Relaxed structures from a DFT study of CH3C(CH2)(CH3)N adsorbed on W(110)

They can include metastable forms and reference structures, such as a clean host or a free molecule. Learned potentials proposed many of the starting structures, and made any amorphous part.

A slab (C4H8NW64), relaxed in rev-vdW-DF2 with the first 32 atoms held:
77
Lattice="10.9878 0 0 -3.6626 10.3594 0 0 0 25" pbc="T T F"
W 0 0 6
W 2.747 0 6
W 5.494 0 6
W 8.241 0 6
W -0.916 2.59 6
W 1.831 2.59 6
W 4.578 2.59 6
W 7.325 2.59 6
W -1.831 5.18 6
W 0.916 5.18 6
W 3.663 5.18 6
W 6.41 5.18 6
W -2.747 7.769 6
W 0 7.769 6
W 2.747 7.769 6
W 5.494 7.769 6
W 0.916 1.295 8.243
W 3.663 1.295 8.243
W 6.41 1.295 8.243
W 9.156 1.295 8.243
W 0 3.885 8.243
W 2.747 3.885 8.243
W 5.494 3.885 8.243
W 8.241 3.885 8.243
W -0.916 6.475 8.243
W 1.831 6.475 8.243
W 4.578 6.475 8.243
W 7.325 6.475 8.243
W -1.831 9.064 8.243
W 0.916 9.064 8.243
W 3.663 9.064 8.243
W 6.41 9.064 8.243
W 2.749 0.001 10.491
W 5.494 0 10.486
W -0.912 2.588 10.487
W 1.831 2.572 10.469
W 4.574 2.588 10.497
W 7.322 2.588 10.486
W -1.829 5.181 10.479
W 0.921 5.178 10.496
W 3.663 5.174 10.507
W 6.409 5.184 10.497
W -2.744 7.767 10.493
W -0.003 7.772 10.481
W 2.755 7.765 10.501
W 5.497 7.77 10.479
W 4.579 10.356 10.488
W 7.323 10.355 10.495
W -0.012 3.88 12.639
W 3.673 9.062 12.642
W 6.407 9.054 12.646
W 0.934 1.299 12.651
W 3.664 1.312 12.656
W 6.417 1.297 12.659
W 9.168 1.289 12.655
W 2.747 3.878 12.696
W 5.592 3.861 12.703
W 8.269 3.887 12.653
W 4.597 6.428 12.727
W -0.912 6.468 12.66
W 1.768 6.524 12.708
W 7.359 6.479 12.655
W -1.825 9.071 12.661
W 0.922 9.063 12.655
N 3.035 5.52 13.948
C 5.26 5.323 14.643
H 5.533 4.215 14.747
C 3.823 5.493 15.22
H 6.049 5.816 15.232
H 4.049 7.662 15.405
H 3.47 3.368 15.558
C 3.675 6.807 15.991
C 3.374 4.323 16.1
H 2.617 6.991 16.229
H 2.321 4.449 16.395
H 4.247 6.756 16.93
H 3.994 4.274 17.008

A slab (C4H8NW64), relaxed in rev-vdW-DF2 with the first 32 atoms held:
77
Lattice="10.9878 0 0 -3.6626 10.3594 0 0 0 25" pbc="T T F"
W 0 0 6
W 2.747 0 6
W 5.494 0 6
W 8.241 0 6
W -0.916 2.59 6
W 1.831 2.59 6
W 4.578 2.59 6
W 7.325 2.59 6
W -1.831 5.18 6
W 0.916 5.18 6
W 3.663 5.18 6
W 6.41 5.18 6
W -2.747 7.769 6
W 0 7.769 6
W 2.747 7.769 6
W 5.494 7.769 6
W 0.916 1.295 8.243
W 3.663 1.295 8.243
W 6.41 1.295 8.243
W 9.156 1.295 8.243
W 0 3.885 8.243
W 2.747 3.885 8.243
W 5.494 3.885 8.243
W 8.241 3.885 8.243
W -0.916 6.475 8.243
W 1.831 6.475 8.243
W 4.578 6.475 8.243
W 7.325 6.475 8.243
W -1.831 9.064 8.243
W 0.916 9.064 8.243
W 3.663 9.064 8.243
W 6.41 9.064 8.243
W 2.744 0.003 10.496
W 5.496 0 10.494
W 8.244 0.003 10.489
W 1.832 2.589 10.488
W 4.58 2.589 10.494
W 7.329 2.574 10.477
W 10.064 2.588 10.5
W 0.911 5.181 10.489
W 3.664 5.18 10.481
W 6.409 5.169 10.487
W 9.152 5.162 10.495
W -2.731 7.767 10.505
W 0.003 7.771 10.489
W 2.75 7.768 10.479
W 5.489 7.777 10.467
W -3.648 10.354 10.498
W 0.081 3.857 12.647
W 5.489 3.879 12.64
W 1.846 6.483 12.649
W 4.566 6.473 12.646
W 7.242 6.502 12.635
W 0.951 9.071 12.632
W 6.401 9.056 12.647
W 0.925 1.264 12.666
W 3.665 1.287 12.657
W 6.433 1.315 12.654
W 9.159 1.328 12.665
W 2.757 3.885 12.658
W 8.286 3.925 12.749
W -0.867 6.521 12.732
W -1.851 9.025 12.745
W 3.679 9.066 12.655
N 8.563 5.584 13.947
C -1.312 7.567 14.714
H -1.973 8.464 14.903
C -2.052 6.273 15.224
H -0.386 7.763 15.272
H -0.181 5.174 15.475
H 6.986 7.221 15.466
C -1.103 5.393 16.039
C 7.678 6.58 16.038
H 9.394 4.439 16.286
H 7.15 5.65 16.299
H -0.821 5.897 16.975
H 7.953 7.108 16.965

A slab (C4H8NW64), relaxed in rev-vdW-DF2 with the first 32 atoms held:
77
Lattice="10.9878 0 0 -3.6626 10.3594 0 0 0 25" pbc="T T F"
W 0 0 6
W 2.747 0 6
W 5.494 0 6
W 8.241 0 6
W -0.916 2.59 6
W 1.831 2.59 6
W 4.578 2.59 6
W 7.325 2.59 6
W -1.831 5.18 6
W 0.916 5.18 6
W 3.663 5.18 6
W 6.41 5.18 6
W -2.747 7.769 6
W 0 7.769 6
W 2.747 7.769 6
W 5.494 7.769 6
W 0.916 1.295 8.243
W 3.663 1.295 8.243
W 6.41 1.295 8.243
W 9.156 1.295 8.243
W 0 3.885 8.243
W 2.747 3.885 8.243
W 5.494 3.885 8.243
W 8.241 3.885 8.243
W -0.916 6.475 8.243
W 1.831 6.475 8.243
W 4.578 6.475 8.243
W 7.325 6.475 8.243
W -1.831 9.064 8.243
W 0.916 9.064 8.243
W 3.663 9.064 8.243
W 6.41 9.064 8.243
W 2.75 0 10.489
W -0.912 2.597 10.509
W 1.831 2.6 10.501
W 4.588 2.59 10.503
W 7.326 2.582 10.484
W -1.809 5.189 10.469
W 0.928 5.175 10.484
W 3.667 5.173 10.497
W 6.4 5.179 10.484
W 0.003 7.768 10.494
W 2.749 7.764 10.494
W 5.494 7.767 10.485
W 8.239 7.769 10.482
W 1.831 10.347 10.478
W 4.579 10.35 10.48
W -3.661 10.357 10.489
W 8.17 3.907 12.633
W -0.921 6.46 12.633
W 7.32 6.484 12.643
W 0.939 9.065 12.648
W 3.689 9.086 12.649
W 0.997 1.245 12.657
W 3.683 1.302 12.658
W 6.437 1.31 12.685
W 9.236 1.256 12.688
W 2.734 3.869 12.669
W 5.494 3.92 12.705
W 1.824 6.447 12.653
W 4.586 6.476 12.661
W -1.82 9.055 12.66
W 6.422 9.065 12.663
W -0.051 3.84 12.773
N 9.423 2.945 13.983
C 6.986 2.98 14.471
H 6.664 1.89 14.657
C 8.455 3.049 15.136
H 6.263 3.543 15.1
H 8.457 5.233 15.325
H 8.528 0.899 15.511
C 8.657 4.338 15.933
C 8.655 1.845 16.062
H -1.288 4.39 16.283
H 9.673 1.867 16.48
H 7.99 4.351 16.808
H 7.926 1.872 16.887

A slab (C4H8NW64), relaxed in rev-vdW-DF2 with the first 32 atoms held:
77
Lattice="10.9878 0 0 -3.6626 10.3594 0 0 0 25" pbc="T T F"
W 0 0 6
W 2.747 0 6
W 5.494 0 6
W 8.241 0 6
W -0.916 2.59 6
W 1.831 2.59 6
W 4.578 2.59 6
W 7.325 2.59 6
W -1.831 5.18 6
W 0.916 5.18 6
W 3.663 5.18 6
W 6.41 5.18 6
W -2.747 7.769 6
W 0 7.769 6
W 2.747 7.769 6
W 5.494 7.769 6
W 0.916 1.295 8.243
W 3.663 1.295 8.243
W 6.41 1.295 8.243
W 9.156 1.295 8.243
W 0 3.885 8.243
W 2.747 3.885 8.243
W 5.494 3.885 8.243
W 8.241 3.885 8.243
W -0.916 6.475 8.243
W 1.831 6.475 8.243
W 4.578 6.475 8.243
W 7.325 6.475 8.243
W -1.831 9.064 8.243
W 0.916 9.064 8.243
W 3.663 9.064 8.243
W 6.41 9.064 8.243
W 2.752 0.003 10.477
W -0.913 2.587 10.484
W 1.832 2.592 10.483
W 4.578 2.587 10.493
W 7.328 2.588 10.49
W 0.916 5.182 10.481
W 3.663 5.181 10.491
W 6.407 5.157 10.465
W 9.151 5.181 10.494
W -0.013 7.783 10.505
W 2.744 7.774 10.486
W 5.496 7.764 10.498
W 8.225 7.763 10.486
W -3.649 10.345 10.501
W 1.836 10.355 10.494
W 4.581 10.358 10.483
W 0.93 1.309 12.638
W 3.682 1.305 12.632
W -0.843 6.423 12.642
W 4.568 6.471 12.64
W 6.429 1.302 12.661
W 9.165 1.292 12.652
W 0.002 3.877 12.654
W 2.755 3.887 12.654
W 5.513 3.895 12.651
W 8.237 3.9 12.656
W 1.836 6.476 12.658
W 7.336 6.477 12.7
W 0.93 9.066 12.672
W 3.675 9.058 12.658
W 6.383 9.103 12.707
W -1.792 9.098 12.8
N 7.68 8.049 13.964
C -1.44 9.063 15.011
H -1.607 6.358 15.325
C -2.705 8.242 15.334
H -0.525 8.611 15.424
H -1.497 10.099 15.382
H 7.029 9.966 15.757
C -2.356 6.89 15.944
H 7.745 6.241 16.024
C 7.283 8.995 16.21
H 6.354 8.414 16.329
H -1.921 7.032 16.944
H 7.718 9.176 17.204
